Relaxed structures: P-6m2 WN(10-12) on P63/mcm Zr5Al3C(10-10)

3 cells of WN(10-12) on 1 of Zr5Al3C(10-10), with [10-1-1] along [0001]; the film is strained by −1.7% and −2.8% in the plane and +2.3% along its normal. The learned potential PET-MAD placed the film on the substrate, for up to three pairs of terminations. DFT then relaxed up to 6 Å on each side of the interface, with the rest of the substrate held and the rest of the film rigid, and the same atoms of each slab alone.

The interface (12 Al, 4 C, 30 N, 30 W and 20 Zr atoms), relaxed in r2SCAN+rVV10:
96
Lattice="5.6168 0 0 0 8.2969 0 0 0 40.32" pbc="T T F"
Al 1.403 2.499 6.988
Al 4.21 5.797 6.993
Zr 2.806 0.001 7.486
Zr 0.007 8.296 7.49
Zr 4.216 3.215 8.31
Zr 1.41 5.079 8.31
Al 4.211 0.798 9.85
Zr 1.406 2.278 9.859
C 0.001 4.146 9.892
C 2.81 4.147 9.89
Zr 4.217 6.014 9.86
Al 1.407 7.496 9.853
Zr 4.214 3.213 11.483
Zr 1.407 5.08 11.484
Zr 0 0 12.252
Zr 2.808 0 12.252
Al 1.404 2.486 12.736
Al 4.213 5.811 12.736
Al 4.213 1.662 14.163
Al 1.404 6.635 14.163
Zr 0 4.148 14.647
Zr 2.808 4.148 14.647
Zr 1.404 0.929 15.443
Zr 4.2 7.364 15.469
Zr 4.202 1.826 17.018
Al 1.642 3.331 17.011
Zr 1.39 6.47 16.979
C 5.611 0.007 17.067
Al 3.927 4.94 17.078
C 2.808 8.281 17.073
Zr 1.327 1.002 18.679
Zr 4.328 7.284 18.762
Zr 0.037 4.182 19.031
Al 4.165 1.596 19.832
Al 1.549 6.728 19.767
Zr 2.806 4.141 20.089
W 0.102 0.044 21.422
W 0.147 2.815 21.468
W 0.014 5.545 21.475
N 1.55 1.45 22.334
N 1.567 4.203 22.295
N 1.518 6.958 22.318
W 3.599 1.467 22.529
W 3.571 6.963 22.573
W 3.592 4.194 22.799
N 4.933 0.062 23.482
N 4.977 2.813 23.55
N 4.971 5.601 23.559
W 1.472 0.06 23.916
W 1.462 5.593 23.927
W 1.466 2.818 23.951
N 2.861 6.976 24.741
N 2.859 1.432 24.8
N 2.818 4.209 24.812
W 4.922 1.424 25.176
W 4.938 4.205 25.244
W 4.929 6.991 25.175
N 0.728 0.056 25.998
N 0.729 2.813 26.037
N 0.733 5.6 26.033
W 2.854 0.05 26.474
W 2.859 2.819 26.48
W 2.862 5.601 26.451
N 4.248 1.444 27.315
N 4.248 4.21 27.315
N 4.248 6.975 27.315
W 0.739 1.44 27.74
W 0.739 4.206 27.74
W 0.739 6.972 27.74
N 2.158 0.06 28.579
N 2.158 2.826 28.579
N 2.158 5.591 28.579
W 4.281 0.06 29.012
W 4.281 2.826 29.012
W 4.281 5.592 29.012
N 0.065 1.444 29.895
N 0.065 4.21 29.895
N 0.065 6.976 29.895
W 2.139 1.444 30.234
W 2.139 4.21 30.234
W 2.139 6.976 30.234
N 3.56 0.063 31.032
N 3.56 2.828 31.032
N 3.56 5.594 31.032
W 0.089 0.063 31.599
W 0.089 2.829 31.599
W 0.089 5.594 31.599
N 1.472 1.445 32.229
N 1.472 4.211 32.229
N 1.472 6.977 32.229
W 3.522 1.447 32.671
W 3.522 4.212 32.671
W 3.522 6.978 32.671
N 4.696 0.063 33.408
N 4.696 2.828 33.408
N 4.696 5.594 33.408

The strained slab of P-6m2 WN(10-12) alone (30 N and 30 W atoms), relaxed in r2SCAN+rVV10:
60
Lattice="5.6168 0 0 0 8.2969 0 0 0 25.6" pbc="T T F"
W 5.614 0.059 6.887
W 5.614 2.824 6.887
W 5.614 5.59 6.888
N 1.518 1.44 7.581
N 1.518 4.206 7.581
N 1.518 6.972 7.581
W 3.532 1.44 7.942
W 3.532 4.206 7.943
W 3.532 6.972 7.943
N 4.887 0.058 8.811
N 4.887 2.824 8.811
N 4.887 5.589 8.811
W 1.428 0.058 9.23
W 1.428 2.824 9.23
W 1.428 5.589 9.23
N 2.82 1.441 10.078
N 2.82 4.207 10.078
N 2.82 6.972 10.078
W 4.905 1.44 10.498
W 4.905 4.206 10.498
W 4.905 6.972 10.498
N 0.713 0.057 11.311
N 0.713 2.823 11.311
N 0.713 5.589 11.311
W 2.83 0.059 11.783
W 2.83 2.824 11.783
W 2.83 5.59 11.783
N 4.224 1.442 12.62
N 4.224 4.208 12.62
N 4.224 6.974 12.62
W 0.715 1.439 13.044
W 0.715 4.204 13.044
W 0.715 6.97 13.044
N 2.134 0.058 13.884
N 2.134 2.824 13.884
N 2.134 5.59 13.884
W 4.257 0.059 14.317
W 4.257 2.824 14.317
W 4.257 5.59 14.317
N 0.041 1.443 15.199
N 0.041 4.208 15.199
N 0.041 6.974 15.199
W 2.115 1.443 15.539
W 2.115 4.208 15.539
W 2.115 6.974 15.539
N 3.536 0.061 16.336
N 3.536 2.827 16.336
N 3.536 5.592 16.336
W 0.065 0.061 16.904
W 0.065 2.827 16.904
W 0.065 5.593 16.904
N 1.448 1.444 17.534
N 1.448 4.209 17.534
N 1.448 6.975 17.534
W 3.498 1.445 17.976
W 3.498 4.211 17.976
W 3.498 6.976 17.976
N 4.672 0.061 18.713
N 4.672 2.827 18.713
N 4.672 5.592 18.713
